Relaxed surfaces of BaMg4Si3 (P4/mmm)

Miller indices refer to the conventional cell with roughly a = 4.6 Å, c = 8.6 Å. A slab's termination, or an adsorbate's site, needn't be the most stable one. Unless it was free, the lattice is the bulk crystal's, which may come from another functional.

A (102) slab (4 Ba, 16 Mg and 12 Si atoms), relaxed in r2SCAN:
32
Lattice="4.6093 0 0 0 12.6026 0 0 0 27.5222" pbc="T T F"
Mg 2.305 1.663 8.23
Si 2.305 11.66 8.399
Mg 0 5.528 8.727
Ba 0 9.239 8.697
Si 0 2.905 9.082
Mg 0 0.093 9.395
Si 2.305 6.691 9.605
Mg 2.305 3.963 10.217
Mg 2.305 11.185 10.996
Si 2.305 8.367 11.337
Mg 0 2.255 11.74
Ba 0 5.874 12.175
Si 0 12.182 12.318
Mg 0 9.454 12.517
Si 2.305 3.334 12.908
Mg 2.305 0.581 13.43
Mg 2.305 7.766 14.092
Si 2.305 5.013 14.614
Mg 0 11.496 15.005
Si 0 8.768 15.204
Ba 0 2.474 15.347
Mg 0 6.093 15.782
Si 2.305 12.583 16.186
Mg 2.305 9.765 16.526
Mg 2.305 4.384 17.305
Si 2.305 1.656 17.917
Mg 0 8.254 18.127
Si 0 5.442 18.44
Mg 0 2.819 18.795
Ba 0 11.711 18.826
Si 2.305 9.29 19.123
Mg 2.305 6.684 19.292

A (101) slab (6 Ba, 24 Mg and 18 Si atoms), relaxed in r2SCAN:
48
Lattice="9.2185 0 0 0 9.7514 0 0 0 27.9856" pbc="T T F"
Ba 0 9.651 8.053
Mg 4.609 6.438 8.733
Mg 0 6.197 8.857
Si 2.254 7.552 9.314
Si 6.964 7.552 9.314
Mg 2.376 2.454 9.469
Mg 6.843 2.454 9.469
Si 0 3.701 9.859
Si 4.609 3.875 9.904
Si 2.281 9.713 10.441
Si 6.938 9.713 10.441
Mg 2.306 5.208 10.702
Mg 6.913 5.208 10.702
Mg 4.609 1.251 11.095
Mg 0 1.299 11.261
Ba 0 7.601 12.036
Ba 4.609 7.565 11.971
Mg 4.609 4.048 12.657
Mg 0 4.057 12.685
Mg 2.311 0.249 13.235
Mg 6.908 0.249 13.235
Si 2.301 5.391 13.436
Si 6.917 5.391 13.436
Si 0 1.61 14.025
Si 4.609 1.606 13.961
Si 2.308 7.576 14.549
Si 6.91 7.576 14.549
Mg 2.299 2.966 14.75
Mg 6.92 2.966 14.75
Mg 0 8.919 15.329
Mg 4.609 8.91 15.301
Ba 4.609 5.365 15.949
Ba 0 5.401 16.015
Mg 4.609 1.916 16.724
Mg 0 1.965 16.89
Mg 2.304 7.759 17.283
Mg 6.915 7.759 17.283
Si 2.329 3.253 17.545
Si 6.89 3.253 17.545
Si 0 9.092 18.081
Si 4.609 9.265 18.127
Mg 2.234 0.761 18.516
Mg 6.985 0.761 18.516
Si 2.355 5.414 18.672
Si 6.864 5.414 18.672
Mg 4.609 6.77 19.129
Mg 0 6.528 19.252
Ba 4.609 3.316 19.932

A (112) slab (4 Ba, 16 Mg and 12 Si atoms), relaxed in r2SCAN:
32
Lattice="6.5185 0 0 0 10.7859 0 0 0 25.0711" pbc="T T F"
Si 0 3.742 8.026
Mg 1.547 1.586 8.385
Mg 4.972 1.586 8.385
Ba 3.259 4.751 8.401
Si 0 10.233 8.756
Mg 1.553 8.083 9.008
Mg 4.965 8.083 9.008
Si 0 5.803 9.193
Si 3.259 1.884 10.5
Mg 1.592 10.486 10.946
Mg 4.926 10.486 10.946
Si 3.259 8.295 11.249
Ba 0 2.888 11.285
Mg 1.616 6.09 11.514
Mg 4.902 6.09 11.514
Si 3.259 3.897 11.831
Si 0 10.733 13.241
Mg 1.643 8.54 13.557
Mg 4.875 8.54 13.557
Ba 3.259 0.957 13.786
Si 0 6.335 13.822
Mg 1.667 4.144 14.125
Mg 4.851 4.144 14.125
Si 0 1.96 14.571
Si 3.259 8.827 15.878
Mg 1.706 6.547 16.063
Mg 4.812 6.547 16.063
Si 3.259 4.397 16.315
Mg 1.712 2.258 16.686
Mg 4.806 2.258 16.686
Ba 0 9.879 16.67
Si 3.259 0.102 17.045

A (113) slab (10 Ba, 40 Mg and 30 Si atoms), relaxed in r2SCAN:
80
Lattice="13.037 0 0 3.2592 13.0173 0 0 0 26.5579" pbc="T T F"
Ba 3.26 12.733 7.827
Si 3.091 0.805 8.742
Si 9.945 0.806 8.739
Mg 4.651 2.941 9.001
Mg 8.383 2.936 9.005
Mg 1.742 3.025 9.112
Mg 11.297 3.022 9.115
Si 3.25 5.247 9.085
Si 9.786 5.238 9.098
Si 3.257 9.676 9.145
Mg 4.77 7.419 9.163
Mg 8.245 7.385 9.168
Mg 11.323 7.385 9.163
Mg 14.771 7.419 9.156
Si 9.78 9.587 9.247
Ba 6.558 10.588 9.756
Ba 12.997 10.598 9.751
Si 9.779 11.316 10.838
Mg 4.851 0.577 10.85
Mg 8.186 0.577 10.854
Si 3.258 11.322 10.919
Mg 1.651 0.612 11.01
Mg 11.387 0.611 11.01
Si 6.516 2.812 11.075
Si 13.039 2.878 11.253
Mg 4.862 5.042 11.256
Mg 8.167 5.034 11.263
Mg 1.677 5.081 11.303
Mg 11.368 5.072 11.31
Si 6.508 7.28 11.259
Si 13.049 7.296 11.274
Ba 3.265 8.135 12.222
Ba 9.771 8.101 12.265
Si 6.506 8.942 12.988
Si 13.051 8.956 12.992
Mg 8.125 11.185 13.087
Mg 11.426 11.189 13.088
Mg 4.889 11.2 13.173
Mg 14.67 11.206 13.174
Si 3.259 0.388 13.279
Si 9.778 0.388 13.279
Mg 4.889 2.594 13.385
Mg 8.144 2.588 13.384
Mg 1.652 2.609 13.471
Mg 11.389 2.604 13.47
Si 9.763 4.838 13.566
Si 3.272 4.852 13.57
Ba 6.513 5.659 14.336
Ba 13.044 5.693 14.292
Mg 11.447 8.722 15.248
Si 3.27 6.514 15.299
Si 9.766 6.498 15.284
Mg 8.101 8.713 15.255
Mg 4.915 8.752 15.302
Mg 14.648 8.76 15.294
Si 9.776 10.915 15.304
Mg 4.868 0.165 15.548
Mg 8.169 0.165 15.548
Si 3.262 10.982 15.483
Si 6.52 2.472 15.639
Mg 1.668 0.2 15.708
Mg 11.37 0.2 15.703
Si 13.036 2.478 15.72
Ba 3.22 3.206 16.802
Ba 9.818 3.196 16.807
Si 13.035 4.207 17.31
Si 6.52 4.118 17.413
Mg 5.008 6.375 17.395
Mg 8.043 6.375 17.402
Mg 11.492 6.408 17.394
Mg 14.569 6.409 17.39
Mg 8.036 10.768 17.446
Mg 11.518 10.772 17.443
Si 6.528 8.547 17.473
Si 13.029 8.555 17.46
Mg 5.127 10.853 17.556
Mg 14.432 10.857 17.553
Si 6.687 12.989 17.816
Si 12.87 12.988 17.819
Ba 6.518 1.06 18.731
